Relaxed crystal structures

Ti2GeO6 (P-31m), relaxed in r2SCAN:
{"group": "P-31m", "cell": {"a": 4.893, "c": 4.232}, "sites": [["Ti", "2c", "1/3", "2/3", 0], ["Ge", "1b", 0, 0, 0.5], ["O", "6k", 0.3272, 0, 0.2478]]}
